Relaxed structures: Fm-3m Au(111) on Pm-3m RuAl(110)

10 cells of Au(111) on 6 of RuAl(110), with [1-21] along [1-11]; the film is strained by +2.5% and +0.4% in the plane and −1.9% along its normal. The learned potential PET-MAD placed the film on the substrate, for up to three pairs of terminations. DFT then relaxed up to 6 Å on each side of the interface, with the rest of the substrate held and the rest of the film rigid, and the same atoms of each slab alone.

The interface (Al36Au50Ru36), relaxed in r2SCAN+rVV10:
122
Lattice="2.9786 4.2124 0 -11.9146 8.4249 0 0 0 35.84" pbc="T T F"
Ru -2.975 2.103 6.822
Ru 0.003 2.103 6.822
Ru -8.933 6.316 6.822
Ru -5.954 6.316 6.822
Ru -2.975 6.316 6.822
Ru -8.933 10.528 6.822
Al -4.465 4.21 6.855
Al -1.486 4.21 6.855
Al 1.493 4.21 6.855
Al -10.422 8.422 6.855
Al -7.443 8.422 6.855
Al -4.465 8.422 6.855
Al -1.487 2.102 8.893
Ru -2.977 4.208 8.927
Ru 0.002 4.208 8.927
Al -7.445 6.315 8.893
Al -4.466 6.315 8.893
Al -1.487 6.315 8.893
Ru -8.934 8.421 8.927
Ru -5.955 8.421 8.927
Ru -2.977 8.421 8.927
Al -10.423 10.527 8.893
Al -7.445 10.527 8.893
Ru -8.934 12.633 8.927
Ru -2.977 2.105 10.997
Ru 0.002 2.105 10.997
Al -4.467 4.211 11.012
Al -1.488 4.211 11.012
Al 1.491 4.211 11.012
Ru -8.934 6.317 10.997
Ru -5.956 6.317 10.997
Ru -2.977 6.317 10.997
Al -10.424 8.423 11.012
Al -7.445 8.423 11.012
Al -4.467 8.423 11.012
Ru -8.934 10.53 10.997
Al -1.483 2.109 13.102
Al 1.498 2.116 13.098
Ru -2.976 4.214 13.134
Ru -0.007 4.221 13.105
Al -7.452 6.309 13.103
Al -4.466 6.305 13.118
Al -1.491 6.326 13.118
Ru -11.897 8.431 13.1
Ru -8.95 8.413 13.103
Ru -5.95 8.41 13.108
Ru -2.982 8.418 13.135
Al -7.452 10.515 13.098
Al 1.513 4.227 15.136
Al -7.474 8.4 15.146
Ru -2.953 2.132 15.21
Ru 0.022 2.123 15.197
Al -1.45 4.247 15.249
Ru -5.984 6.285 15.214
Ru -2.981 6.312 15.227
Al -10.422 8.421 15.227
Ru -8.935 10.528 15.2
Ru -5.98 10.504 15.201
Al -4.473 4.206 15.272
Al -4.506 8.381 15.255
Al -1.436 2.287 17.209
Al -7.495 6.137 17.211
Al -10.416 10.389 17.222
Al -7.459 10.662 17.227
Ru 2.861 4.218 17.338
Al -4.595 6.286 17.284
Al -1.371 6.336 17.276
Ru 0.228 4.25 17.356
Ru -2.93 4.308 17.36
Ru -3.033 8.311 17.379
Ru -8.821 8.412 17.361
Ru -6.177 8.383 17.357
Au -2.989 6.286 19.422
Au -1.121 1.452 19.579
Au 1.649 2.873 19.589
Au -7.9 6.911 19.588
Au -10.46 8.432 19.599
Au -7.645 9.745 19.593
Au -3.449 3.087 19.706
Au -0.947 4.332 19.706
Au -5.522 5.273 19.736
Au -5.067 8.209 19.728
Au 2.771 4.295 21.948
Au -9.685 6.929 21.948
Au -9.404 9.83 21.939
Au 0.046 2.973 21.974
Au -2.392 4.73 21.995
Au -7.285 5.324 22.028
Au 0.333 5.903 22.002
Au -4.614 6.535 22.025
Au -2.031 7.691 21.98
Au -6.985 8.229 21.962
Au 0.79 1.543 24.299
Au -1.593 3.228 24.299
Au 1.088 4.491 24.299
Au -3.976 4.913 24.299
Au -1.295 6.176 24.299
Au -6.359 6.598 24.299
Au -3.678 7.861 24.299
Au -8.741 8.283 24.299
Au -6.061 9.546 24.299
Au -8.444 11.231 24.299
Au -0.902 1.675 26.619
Au 1.779 2.939 26.619
Au -3.285 3.36 26.619
Au -0.604 4.623 26.619
Au -5.668 5.045 26.619
Au -2.987 6.308 26.619
Au -8.05 6.73 26.619
Au -5.37 7.993 26.619
Au -10.433 8.415 26.619
Au -7.753 9.678 26.619
Au 0.089 3.078 28.992
Au 2.77 4.342 28.992
Au -2.294 4.763 28.992
Au 0.387 6.027 28.992
Au -4.677 6.448 28.992
Au -1.996 7.712 28.992
Au -7.06 8.133 28.992
Au -4.379 9.397 28.992
Au -9.443 9.818 28.992
Au -6.762 11.082 28.992

The strained slab of Fm-3m Au(111) alone (Au50), relaxed in r2SCAN+rVV10:
50
Lattice="2.9786 4.2124 0 -11.9146 8.4249 0 0 0 22.4" pbc="T T F"
Au -0.906 1.679 6.573
Au 1.775 2.942 6.573
Au -3.288 3.365 6.573
Au -0.608 4.629 6.573
Au -5.671 5.049 6.572
Au -2.991 6.314 6.573
Au -8.054 6.734 6.572
Au -5.374 7.999 6.572
Au -10.437 8.418 6.573
Au -7.757 9.683 6.572
Au 0.083 3.082 8.902
Au 2.764 4.346 8.902
Au -2.3 4.767 8.902
Au 0.381 6.031 8.902
Au -4.683 6.452 8.902
Au -2.002 7.716 8.902
Au -7.066 8.136 8.902
Au -4.385 9.4 8.902
Au -9.449 9.822 8.902
Au -6.768 11.085 8.902
Au 0.773 1.535 11.2
Au -1.61 3.22 11.2
Au 1.071 4.483 11.2
Au -3.993 4.904 11.2
Au -1.312 6.168 11.2
Au -6.376 6.589 11.2
Au -3.695 7.853 11.2
Au -8.759 8.274 11.2
Au -6.078 9.538 11.2
Au -8.461 11.223 11.2
Au -0.919 1.667 13.52
Au 1.762 2.93 13.52
Au -3.302 3.352 13.52
Au -0.621 4.615 13.52
Au -5.685 5.037 13.52
Au -3.004 6.3 13.52
Au -8.068 6.722 13.52
Au -5.387 7.985 13.52
Au -10.451 8.406 13.52
Au -7.77 9.67 13.52
Au 0.072 3.07 15.893
Au 2.753 4.334 15.893
Au -2.311 4.755 15.893
Au 0.37 6.018 15.893
Au -4.694 6.44 15.893
Au -2.013 7.703 15.893
Au -7.077 8.125 15.893
Au -4.396 9.388 15.893
Au -9.46 9.81 15.893
Au -6.779 11.073 15.893
